Relaxed surfaces of Mg (P63/mmc)

Miller indices refer to the conventional cell with roughly a = 3.2 Å, c = 5.2 Å. A slab's termination, or an adsorbate's site, needn't be the most stable one. Unless it was free, the lattice is the bulk crystal's, which may come from another functional.

A (10-11) slab (Mg12), relaxed in r2SCAN+rVV10:
12
Lattice="3.1681 0 0 1.5841 5.8235 0 0 0 26.8238" pbc="T T F"
Mg 3.169 2.519 7.098
Mg 1.584 5.191 7.454
Mg 1.583 1.21 9.506
Mg 3.166 3.91 9.944
Mg 1.583 5.767 11.973
Mg 1.584 2.64 12.398
Mg 3.168 4.489 14.426
Mg 3.17 1.362 14.851
Mg 1.586 3.219 16.88
Mg 1.585 0.096 17.318
Mg 3.168 1.939 19.37
Mg 1.584 4.611 19.726

A (10-10) slab (Mg12), relaxed in r2SCAN+rVV10:
12
Lattice="3.1681 0 0 0 5.1367 0 0 0 28.9529" pbc="T T F"
Mg 1.584 3.853 7.219
Mg 0 1.284 7.984
Mg 0 3.853 9.943
Mg 1.584 1.284 10.77
Mg 1.584 3.853 12.673
Mg 0 1.284 13.531
Mg 0 3.853 15.422
Mg 1.584 1.284 16.28
Mg 1.584 3.853 18.183
Mg 0 1.284 19.01
Mg 0 3.853 20.969
Mg 1.584 1.284 21.733

A (30-32) slab (Mg30), relaxed in r2SCAN+rVV10:
30
Lattice="3.1681 0 0 0 16.3579 0 0 0 26.3819" pbc="T T F"
Mg 0 2.965 7.162
Mg 1.584 5.618 7.254
Mg 1.584 13.624 7.988
Mg 0 16.292 7.988
Mg 0 7.846 8.768
Mg 1.584 10.578 8.806
Mg 1.584 2.056 9.733
Mg 0 4.767 9.829
Mg 0 12.683 10.558
Mg 1.584 15.394 10.631
Mg 1.584 6.948 11.412
Mg 0 9.658 11.427
Mg 0 1.163 12.348
Mg 1.584 3.873 12.398
Mg 1.584 11.78 13.156
Mg 0 14.493 13.226
Mg 0 6.043 13.984
Mg 1.584 8.752 14.034
Mg 1.584 0.257 14.955
Mg 0 2.968 14.97
Mg 0 10.88 15.751
Mg 1.584 13.59 15.824
Mg 1.584 5.148 16.553
Mg 0 7.859 16.649
Mg 1.584 2.07 17.614
Mg 0 15.695 17.576
Mg 1.584 9.981 18.394
Mg 0 12.649 18.394
Mg 0 4.297 19.128
Mg 1.584 6.95 19.22

A (30-31) slab (Mg30), relaxed in r2SCAN+rVV10:
30
Lattice="3.1681 0 0 1.5841 15.6524 0 0 0 27.3758" pbc="T T F"
Mg 1.584 1.038 7.295
Mg 1.584 14.075 7.614
Mg 1.584 6.138 8.189
Mg 3.168 3.457 8.468
Mg 1.584 11.235 8.917
Mg 3.168 8.567 9.307
Mg 3.168 0.609 9.978
Mg 3.168 13.581 10.295
Mg 3.168 5.66 10.841
Mg 1.584 2.995 11.19
Mg 3.168 10.731 11.647
Mg 1.584 8.065 12.039
Mg 1.584 0.115 12.655
Mg 1.584 13.092 13.01
Mg 1.584 5.193 13.513
Mg 3.168 2.517 13.863
Mg 1.584 10.27 14.366
Mg 3.168 7.595 14.721
Mg 1.584 15.297 15.336
Mg 3.168 12.631 15.729
Mg 3.168 4.714 16.186
Mg 1.584 2.05 16.534
Mg 3.168 9.781 17.081
Mg 1.584 7.101 17.397
Mg 3.168 14.795 18.068
Mg 1.584 12.127 18.459
Mg 1.584 4.252 18.908
Mg 3.168 1.572 19.187
Mg 1.584 9.287 19.762
Mg 3.168 6.672 20.08

A (30-32) slab (Mg60), relaxed in r2SCAN+rVV10:
60
Lattice="3.1681 0 0 0 32.7158 0 0 0 27.2435" pbc="T T F"
Mg 0 2.956 7.132
Mg 1.584 5.612 7.227
Mg 1.584 13.592 8.005
Mg 1.584 29.953 7.997
Mg 0 32.634 7.97
Mg 0 16.235 8.125
Mg 0 7.829 8.768
Mg 1.584 10.553 8.818
Mg 0 24.236 8.843
Mg 1.584 26.909 8.834
Mg 1.584 2.054 9.698
Mg 1.584 18.448 9.667
Mg 0 21.182 9.685
Mg 0 4.765 9.802
Mg 0 12.67 10.562
Mg 0 29.028 10.581
Mg 1.584 31.745 10.61
Mg 1.584 15.378 10.701
Mg 1.584 6.923 11.419
Mg 0 9.631 11.435
Mg 1.584 23.306 11.411
Mg 0 26.017 11.48
Mg 0 1.177 12.304
Mg 0 17.532 12.32
Mg 1.584 20.254 12.314
Mg 1.584 3.882 12.365
Mg 1.584 11.764 13.159
Mg 1.584 28.138 13.205
Mg 0 30.854 13.219
Mg 0 14.475 13.259
Mg 0 6.017 14.025
Mg 1.584 8.734 14.038
Mg 0 22.397 13.985
Mg 1.584 25.107 14.084
Mg 1.584 0.274 14.878
Mg 0 2.979 14.939
Mg 1.584 16.617 14.929
Mg 0 19.34 14.924
Mg 0 10.855 15.763
Mg 1.584 13.566 15.833
Mg 0 27.241 15.808
Mg 1.584 29.949 15.824
Mg 1.584 21.494 16.543
Mg 1.584 5.127 16.634
Mg 0 7.844 16.663
Mg 0 24.201 16.681
Mg 0 32.106 17.442
Mg 1.584 2.102 17.546
Mg 0 15.69 17.559
Mg 1.584 18.424 17.576
Mg 1.584 9.963 18.409
Mg 0 12.635 18.4
Mg 1.584 26.319 18.426
Mg 0 29.043 18.475
Mg 0 20.636 19.118
Mg 1.584 6.918 19.247
Mg 1.584 23.28 19.238
Mg 0 4.237 19.274
Mg 1.584 31.259 20.017
Mg 0 1.2 20.111

A (20-21) slab (Mg24), relaxed in r2SCAN+rVV10:
24
Lattice="3.1681 0 0 1.5841 10.6334 0 0 0 29.1201" pbc="T T F"
Mg 1.584 0.919 7.229
Mg 1.584 8.913 7.349
Mg 1.584 5.967 8.422
Mg 3.168 3.247 8.615
Mg 3.168 0.273 9.869
Mg 3.168 8.206 9.988
Mg 3.168 5.243 11.109
Mg 1.584 2.542 11.323
Mg 3.168 10.202 12.496
Mg 1.584 7.495 12.662
Mg 1.584 4.55 13.784
Mg 3.168 1.839 13.985
Mg 1.584 9.51 15.135
Mg 3.168 6.799 15.336
Mg 3.168 3.854 16.458
Mg 1.584 1.147 16.624
Mg 3.168 8.807 17.797
Mg 1.584 6.105 18.011
Mg 1.584 3.143 19.133
Mg 3.168 0.442 19.251
Mg 1.584 8.102 20.505
Mg 3.168 5.382 20.699
Mg 3.168 2.435 21.771
Mg 3.168 10.43 21.892

A (31-40) slab (Mg30), relaxed in r2SCAN+rVV10:
30
Lattice="5.1367 0 0 0 11.4228 0 0 0 25.4807" pbc="T T F"
Mg 1.284 9.628 7.287
Mg 3.853 7.944 7.721
Mg 1.284 1.278 8.012
Mg 3.853 10.996 8.349
Mg 1.284 4.349 8.716
Mg 3.853 2.629 9.096
Mg 1.284 7.403 9.419
Mg 3.853 5.673 9.875
Mg 1.284 10.507 10.258
Mg 3.853 8.764 10.698
Mg 1.284 2.173 11.02
Mg 3.853 0.444 11.429
Mg 1.284 5.273 11.749
Mg 3.853 3.533 12.176
Mg 1.284 8.337 12.526
Mg 3.853 6.601 12.954
Mg 1.284 11.404 13.305
Mg 3.853 9.665 13.732
Mg 1.284 3.071 14.052
Mg 3.853 1.342 14.461
Mg 1.284 6.174 14.782
Mg 3.853 4.431 15.223
Mg 1.284 9.265 15.606
Mg 3.853 7.534 16.062
Mg 1.284 0.886 16.385
Mg 3.853 10.588 16.765
Mg 1.284 3.941 17.132
Mg 3.853 2.237 17.469
Mg 1.284 6.994 17.759
Mg 3.853 5.309 18.193

A (20-23) slab (Mg30), relaxed in r2SCAN+rVV10:
30
Lattice="3.1681 0 0 1.5841 13.164 0 0 0 30.2005" pbc="T T F"
Mg 3.168 1.963 7.183
Mg 1.584 4.488 8.002
Mg 1.584 7.625 8.204
Mg 3.168 10.156 9.038
Mg 1.584 0.163 9.184
Mg 3.168 2.744 10.2
Mg 3.168 5.898 10.343
Mg 1.584 8.461 11.261
Mg 1.584 11.613 11.363
Mg 1.584 1.018 12.308
Mg 1.584 4.174 12.505
Mg 3.168 6.742 13.416
Mg 3.168 9.895 13.574
Mg 1.584 12.461 14.456
Mg 3.168 2.445 14.645
Mg 1.584 5.013 15.555
Mg 1.584 8.161 15.744
Mg 3.168 10.726 16.627
Mg 1.584 0.715 16.785
Mg 3.168 3.284 17.696
Mg 3.168 6.439 17.893
Mg 1.584 9.008 18.837
Mg 1.584 12.16 18.94
Mg 1.584 1.56 19.857
Mg 1.584 4.714 20.001
Mg 3.168 7.294 21.016
Mg 3.168 10.466 21.162
Mg 1.584 12.996 21.996
Mg 3.168 2.97 22.198
Mg 1.584 5.494 23.018

A (21-33) slab (Mg30), relaxed in r2SCAN+rVV10:
30
Lattice="6.0351 0 0 -0.8315 8.3407 0 0 0 26.886" pbc="T T F"
Mg 1.678 8.021 7.211
Mg 4.708 7.231 7.334
Mg 1.617 2.534 8.005
Mg 4.622 1.714 8.123
Mg 0.759 5.485 8.795
Mg 3.767 4.632 8.924
Mg 0.801 0.122 9.857
Mg 2.983 7.538 9.979
Mg -0.062 3.039 10.656
Mg 2.984 2.121 10.833
Mg 5.162 5.934 11.529
Mg 2.134 5.033 11.68
Mg 5.153 0.535 12.508
Mg 1.303 7.959 12.666
Mg 4.315 3.449 13.377
Mg 1.317 2.528 13.509
Mg 3.498 6.359 14.22
Mg 0.479 5.442 14.378
Mg 3.498 0.944 15.206
Mg 0.47 0.042 15.357
Mg 2.648 3.856 16.053
Mg 5.694 2.937 16.23
Mg 1.818 6.78 16.907
Mg 4.831 5.855 17.029
Mg 1.865 1.344 17.962
Mg 4.873 0.492 18.091
Mg 1.01 4.263 18.763
Mg 4.015 3.442 18.881
Mg 0.093 7.086 19.552
Mg 3.123 6.297 19.675

A (11-22) slab (Mg48), relaxed in r2SCAN+rVV10:
48
Lattice="6.0351 0 0 0 10.9747 0 0 0 30.499" pbc="T T F"
Mg 5.5 9.182 7.236
Mg 2.482 10.024 7.236
Mg 4.609 0.914 8.431
Mg 1.592 7.317 8.431
Mg 1.604 1.766 8.452
Mg 4.622 6.465 8.452
Mg 3.76 3.678 9.681
Mg 0.743 4.553 9.681
Mg 3.793 9.137 9.897
Mg 0.776 10.069 9.897
Mg 5.963 1.842 11.142
Mg 2.946 6.389 11.142
Mg 2.976 0.916 11.175
Mg 5.994 7.315 11.175
Mg 2.122 3.664 12.467
Mg 5.14 4.567 12.467
Mg 2.126 9.136 12.591
Mg 5.144 10.07 12.591
Mg 1.313 0.917 13.886
Mg 4.315 1.837 13.889
Mg 1.298 6.394 13.889
Mg 4.331 7.314 13.886
Mg 0.481 3.661 15.2
Mg 3.499 4.57 15.2
Mg 0.47 9.148 15.299
Mg 3.488 10.058 15.299
Mg 5.689 0.906 16.61
Mg 2.656 1.827 16.613
Mg 5.673 6.404 16.613
Mg 2.671 7.325 16.61
Mg 4.861 3.649 17.908
Mg 1.843 4.582 17.908
Mg 4.865 9.151 18.032
Mg 1.847 10.055 18.032
Mg 0.993 1.827 19.324
Mg 4.01 6.404 19.324
Mg 4.041 0.901 19.357
Mg 1.023 7.33 19.357
Mg 3.193 3.65 20.602
Mg 0.176 4.581 20.602
Mg 3.226 9.165 20.818
Mg 0.209 10.041 20.818
Mg 2.365 0.977 22.047
Mg 5.383 7.254 22.047
Mg 5.395 1.83 22.068
Mg 2.378 6.401 22.068
Mg 1.487 3.694 23.263
Mg 4.504 4.537 23.263

A (20-23) slab (Mg30), relaxed in r2SCAN+rVV10:
30
Lattice="3.1681 0 0 1.5841 13.164 0 0 0 29.4868" pbc="T T F"
Mg 1.584 0.489 7.19
Mg 1.584 3.619 7.324
Mg 3.168 6.167 8.164
Mg 3.168 9.308 8.324
Mg 1.584 11.852 9.194
Mg 3.168 1.912 9.468
Mg 1.584 4.45 10.375
Mg 1.584 7.594 10.501
Mg 3.168 10.171 11.396
Mg 1.584 0.154 11.561
Mg 3.168 2.722 12.514
Mg 3.168 5.89 12.689
Mg 1.584 8.454 13.583
Mg 1.584 11.603 13.737
Mg 1.584 1.008 14.656
Mg 1.584 4.156 14.831
Mg 3.168 6.725 15.75
Mg 3.168 9.875 15.904
Mg 1.584 12.438 16.798
Mg 3.168 2.442 16.973
Mg 1.584 5.01 17.926
Mg 1.584 8.157 18.09
Mg 3.168 10.735 18.986
Mg 1.584 0.714 19.112
Mg 3.168 3.252 20.018
Mg 3.168 6.476 20.293
Mg 1.584 9.02 21.163
Mg 1.584 12.161 21.323
Mg 1.584 1.545 22.163
Mg 1.584 4.675 22.297

A (11-22) slab (Mg24), relaxed in r2SCAN+rVV10:
24
Lattice="5.4873 0 0 0 6.0351 0 0 0 29.1507" pbc="T T F"
Mg 1.003 2.481 7.131
Mg 1.741 5.499 7.131
Mg 3.694 1.531 8.343
Mg 4.537 4.549 8.343
Mg 0.907 0.775 9.817
Mg 1.836 3.793 9.817
Mg 4.576 2.937 11.133
Mg 3.655 5.954 11.133
Mg 1.836 2.129 12.536
Mg 0.908 5.146 12.536
Mg 4.572 1.305 13.884
Mg 3.659 4.322 13.884
Mg 1.828 0.478 15.267
Mg 0.916 3.496 15.267
Mg 3.652 2.672 16.615
Mg 4.579 5.689 16.615
Mg 0.911 1.864 18.017
Mg 1.832 4.882 18.017
Mg 3.651 1.008 19.334
Mg 4.58 4.025 19.334
Mg 0.951 0.252 20.807
Mg 1.793 3.269 20.807
Mg 4.484 2.319 22.02
Mg 3.747 5.337 22.02

A (10-12) slab (Mg16), relaxed in r2SCAN+rVV10:
16
Lattice="3.1681 0 0 0 7.5164 0 0 0 28.6951" pbc="T T F"
Mg 0 1.357 7.2
Mg 1.584 3.73 8.358
Mg 1.584 6.836 8.947
Mg 0 1.717 10.309
Mg 0 4.836 10.859
Mg 1.584 7.236 12.164
Mg 1.584 2.818 12.79
Mg 0 5.234 14.028
Mg 0 0.796 14.668
Mg 1.584 3.211 15.906
Mg 1.584 6.31 16.531
Mg 0 1.194 17.836
Mg 0 4.312 18.386
Mg 1.584 6.71 19.748
Mg 1.584 2.299 20.338
Mg 0 4.672 21.495

A (10-16) slab (Mg30), relaxed in r2SCAN+rVV10:
30
Lattice="3.1681 0 0 0 17.2448 0 0 0 27.9409" pbc="T T F"
Mg 0 16.553 7.209
Mg 1.584 13.989 7.973
Mg 0 11.405 8.775
Mg 1.584 0.989 9.262
Mg 1.584 8.816 9.56
Mg 0 15.615 10.204
Mg 0 6.216 10.319
Mg 1.584 13.014 11.033
Mg 1.584 3.596 11.101
Mg 0 10.417 11.832
Mg 0 0.951 11.996
Mg 1.584 7.81 12.597
Mg 1.584 15.548 12.906
Mg 0 5.197 13.353
Mg 0 12.914 13.776
Mg 1.584 2.593 14.165
Mg 1.584 10.311 14.588
Mg 0 17.205 15.035
Mg 0 7.697 15.344
Mg 1.584 14.557 15.945
Mg 1.584 5.091 16.109
Mg 0 11.912 16.84
Mg 0 2.493 16.908
Mg 1.584 9.292 17.622
Mg 1.584 17.138 17.737
Mg 0 6.692 18.381
Mg 0 14.518 18.679
Mg 1.584 4.103 19.165
Mg 0 1.519 19.968
Mg 1.584 16.2 20.732
